Relaxed surfaces of RhRuFe6 (Pmma)

Miller indices refer to the conventional cell with roughly a = 4.1 Å, b = 4.1 Å, c = 11.8 Å. A slab's termination, or an adsorbate's site, needn't be the most stable one. Unless it was free, the lattice is the bulk crystal's, which may come from another functional.

A (001) slab (12 Fe, 2 Rh and 2 Ru atoms, net moment 32.5 μB), relaxed in RPBE:
16
Lattice="4.0535 0 0 0 4.0565 0 0 0 24.8187" pbc="T T F"
Rh 3.04 0 7.28
Ru 1.013 2.028 7.325
Fe 1.013 0 8.776
Fe 3.04 2.028 8.776
Fe 3.04 0 10.247
Fe 1.013 2.028 10.25
Fe 1.013 0 11.683
Fe 3.04 2.028 11.684
Fe 3.04 0 13.136
Fe 1.013 2.028 13.135
Fe 1.013 0 14.572
Fe 3.04 2.028 14.569
Fe 3.04 0 16.043
Fe 1.013 2.028 16.042
Rh 1.013 0 17.539
Ru 3.04 2.028 17.493

A (001) slab with N added as an adsorbate (48 Fe, 1 N, 8 Rh and 8 Ru atoms, net moment 130.2 μB), relaxed in RPBE with the first 32 atoms held:
65
Lattice="0 8.1129 0 -8.107 -4.0565 0 0 0 24.8187" pbc="T T F"
Rh -5.067 0 6.03
Rh -1.013 0 6.03
Rh -5.067 4.056 6.03
Rh -1.013 4.056 6.03
Ru -7.094 -2.028 6.075
Ru -7.094 2.028 6.075
Ru -3.04 2.028 6.075
Ru -3.04 6.085 6.075
Fe -5.067 -2.028 7.526
Fe -7.094 0 7.526
Fe -3.04 0 7.526
Fe -5.067 2.028 7.526
Fe -1.013 2.028 7.526
Fe -7.094 4.056 7.526
Fe -3.04 4.056 7.526
Fe -1.013 6.085 7.526
Fe -7.094 -2.028 9
Fe -5.067 0 8.997
Fe -1.013 0 8.997
Fe -7.094 2.028 9
Fe -3.04 2.028 9
Fe -5.067 4.056 8.997
Fe -1.013 4.056 8.997
Fe -3.04 6.085 9
Fe -5.067 -2.028 10.434
Fe -7.094 0 10.433
Fe -3.04 0 10.433
Fe -5.067 2.028 10.434
Fe -1.013 2.028 10.434
Fe -7.094 4.056 10.433
Fe -3.04 4.056 10.433
Fe -1.013 6.085 10.434
Fe -7.093 -2.03 11.886
Fe -5.071 0 11.883
Fe -1.013 0 11.887
Fe -7.093 2.03 11.886
Fe -3.041 2.026 11.886
Fe -5.063 4.056 11.883
Fe -1.013 4.056 11.877
Fe -3.041 6.087 11.886
Fe -5.067 -2.028 13.321
Fe -7.102 0 13.316
Fe -3.05 0 13.328
Fe -5.067 2.028 13.321
Fe -1.013 2.037 13.327
Fe -7.083 4.056 13.328
Fe -3.032 4.056 13.316
Fe -1.013 6.076 13.327
Fe -1.013 0 14.747
Fe -7.095 -2.028 14.805
Fe -5.094 0 14.787
Fe -7.095 2.028 14.805
Fe -3.039 2.028 14.805
Fe -5.04 4.056 14.787
Fe -1.013 4.056 14.788
Fe -3.039 6.085 14.805
Ru -5.067 -2.028 16.242
Ru -5.067 2.028 16.242
Rh -7.135 0 16.306
Ru -1.013 2.023 16.345
Rh -2.999 4.056 16.306
Ru -1.013 6.089 16.345
Rh -3.127 0 16.368
Rh -7.007 4.056 16.368
N -1.013 0 16.649

A (001) slab with O added as an adsorbate (48 Fe, 1 O, 8 Rh and 8 Ru atoms, net moment 128.7 μB), relaxed in RPBE with the first 32 atoms held:
65
Lattice="0 8.1129 0 -8.107 -4.0565 0 0 0 24.8187" pbc="T T F"
Rh -5.067 0 6.03
Rh -1.013 0 6.03
Rh -5.067 4.056 6.03
Rh -1.013 4.056 6.03
Ru -7.094 -2.028 6.075
Ru -7.094 2.028 6.075
Ru -3.04 2.028 6.075
Ru -3.04 6.085 6.075
Fe -5.067 -2.028 7.526
Fe -7.094 0 7.526
Fe -3.04 0 7.526
Fe -5.067 2.028 7.526
Fe -1.013 2.028 7.526
Fe -7.094 4.056 7.526
Fe -3.04 4.056 7.526
Fe -1.013 6.085 7.526
Fe -7.094 -2.028 9
Fe -5.067 0 8.997
Fe -1.013 0 8.997
Fe -7.094 2.028 9
Fe -3.04 2.028 9
Fe -5.067 4.056 8.997
Fe -1.013 4.056 8.997
Fe -3.04 6.085 9
Fe -5.067 -2.028 10.434
Fe -7.094 0 10.433
Fe -3.04 0 10.433
Fe -5.067 2.028 10.434
Fe -1.013 2.028 10.434
Fe -7.094 4.056 10.433
Fe -3.04 4.056 10.433
Fe -1.013 6.085 10.434
Fe -7.096 -2.033 11.881
Fe -5.068 0 11.882
Fe -1.013 -0.006 11.888
Fe -7.097 2.028 11.887
Fe -3.038 2.032 11.883
Fe -5.066 4.056 11.885
Fe -1.012 4.062 11.886
Fe -3.038 6.087 11.888
Fe -5.069 -2.033 13.314
Fe -7.095 -0.004 13.314
Fe -3.038 0.004 13.319
Fe -5.065 2.03 13.315
Fe -1.011 2.031 13.311
Fe -7.093 4.051 13.329
Fe -3.036 4.068 13.323
Fe -1.017 6.085 13.344
Fe -7.093 -2.05 14.779
Fe -5.07 -0.005 14.769
Fe -1.012 0.009 14.798
Fe -7.086 2.024 14.796
Fe -3.037 2.046 14.777
Fe -5.067 4.055 14.797
Fe -0.996 4.057 14.788
Fe -3.051 6.105 14.799
Ru -5.088 -2.047 16.232
Ru -5.038 2.022 16.231
Ru -1.017 2.054 16.228
Rh -7.068 -0.035 16.278
Rh -3.074 0.032 16.277
Rh -3.002 4.095 16.274
Ru -1.019 6.084 16.344
Rh -7.076 4.06 16.391
O -0.1 6.994 17.655

A (001) slab with O added as an adsorbate (48 Fe, 1 O, 8 Rh and 8 Ru atoms, net moment 128.1 μB), relaxed in RPBE with the first 32 atoms held:
65
Lattice="0 8.1129 0 -8.107 -4.0565 0 0 0 24.8187" pbc="T T F"
Rh -5.067 0 6.03
Rh -1.013 0 6.03
Rh -5.067 4.056 6.03
Rh -1.013 4.056 6.03
Ru -7.094 -2.028 6.075
Ru -7.094 2.028 6.075
Ru -3.04 2.028 6.075
Ru -3.04 6.085 6.075
Fe -5.067 -2.028 7.526
Fe -7.094 0 7.526
Fe -3.04 0 7.526
Fe -5.067 2.028 7.526
Fe -1.013 2.028 7.526
Fe -7.094 4.056 7.526
Fe -3.04 4.056 7.526
Fe -1.013 6.085 7.526
Fe -7.094 -2.028 9
Fe -5.067 0 8.997
Fe -1.013 0 8.997
Fe -7.094 2.028 9
Fe -3.04 2.028 9
Fe -5.067 4.056 8.997
Fe -1.013 4.056 8.997
Fe -3.04 6.085 9
Fe -5.067 -2.028 10.434
Fe -7.094 0 10.433
Fe -3.04 0 10.433
Fe -5.067 2.028 10.434
Fe -1.013 2.028 10.434
Fe -7.094 4.056 10.433
Fe -3.04 4.056 10.433
Fe -1.013 6.085 10.434
Fe -7.088 -2.028 11.889
Fe -5.066 -0.004 11.889
Fe -1.013 0 11.883
Fe -7.091 2.028 11.883
Fe -3.042 2.028 11.883
Fe -5.066 4.061 11.889
Fe -1.013 4.056 11.883
Fe -3.044 6.085 11.889
Fe -5.065 -2.028 13.332
Fe -7.082 -0.008 13.322
Fe -3.049 -0.008 13.322
Fe -5.066 2.028 13.317
Fe -1.007 2.028 13.311
Fe -7.082 4.065 13.322
Fe -3.049 4.065 13.322
Fe -1.017 6.085 13.311
Fe -7.069 -2.028 14.821
Fe -5.065 -0.018 14.821
Fe -1.011 0 14.762
Fe -7.088 2.028 14.765
Fe -3.042 2.028 14.765
Fe -5.065 4.075 14.821
Fe -1.011 4.056 14.762
Fe -3.06 6.085 14.82
Ru -5.065 2.028 16.225
Ru -1.023 2.028 16.214
Ru -1 6.085 16.213
Rh -7.131 0.034 16.288
Rh -2.999 0.034 16.287
Rh -7.131 4.023 16.288
Rh -2.999 4.022 16.287
Ru -5.062 -2.028 16.399
O -5.058 -2.028 18.115

A (001) slab (48 Fe, 8 Rh and 8 Ru atoms, net moment 129.5 μB), relaxed in RPBE with the first 32 atoms held:
64
Lattice="0 8.1129 0 -8.107 -4.0565 0 0 0 24.8187" pbc="T T F"
Rh -5.067 0 6.03
Rh -1.013 0 6.03
Rh -5.067 4.056 6.03
Rh -1.013 4.056 6.03
Ru -7.094 -2.028 6.075
Ru -7.094 2.028 6.075
Ru -3.04 2.028 6.075
Ru -3.04 6.085 6.075
Fe -5.067 -2.028 7.526
Fe -7.094 0 7.526
Fe -3.04 0 7.526
Fe -5.067 2.028 7.526
Fe -1.013 2.028 7.526
Fe -7.094 4.056 7.526
Fe -3.04 4.056 7.526
Fe -1.013 6.085 7.526
Fe -7.094 -2.028 9
Fe -5.067 0 8.997
Fe -1.013 0 8.997
Fe -7.094 2.028 9
Fe -3.04 2.028 9
Fe -5.067 4.056 8.997
Fe -1.013 4.056 8.997
Fe -3.04 6.085 9
Fe -5.067 -2.028 10.434
Fe -7.094 0 10.433
Fe -3.04 0 10.433
Fe -5.067 2.028 10.434
Fe -1.013 2.028 10.434
Fe -7.094 4.056 10.433
Fe -3.04 4.056 10.433
Fe -1.013 6.085 10.434
Fe -7.094 -2.028 11.886
Fe -5.067 0 11.886
Fe -1.013 0 11.886
Fe -7.094 2.028 11.885
Fe -3.04 2.028 11.885
Fe -5.067 4.056 11.886
Fe -1.013 4.056 11.886
Fe -3.04 6.085 11.886
Fe -5.066 -2.028 13.32
Fe -7.094 0.001 13.322
Fe -3.039 0.001 13.322
Fe -5.066 2.028 13.32
Fe -1.013 2.028 13.321
Fe -7.094 4.055 13.322
Fe -3.039 4.055 13.322
Fe -1.013 6.085 13.32
Fe -7.093 -2.028 14.792
Fe -5.066 -0.001 14.792
Fe -1.013 0 14.792
Fe -7.093 2.028 14.792
Fe -3.039 2.028 14.792
Fe -5.066 4.057 14.792
Fe -1.013 4.056 14.792
Fe -3.04 6.085 14.792
Ru -5.066 -2.028 16.244
Ru -5.066 2.028 16.242
Ru -1.013 2.028 16.241
Ru -1.012 6.085 16.241
Rh -7.094 0 16.29
Rh -3.039 0 16.29
Rh -7.094 4.056 16.29
Rh -3.039 4.056 16.29
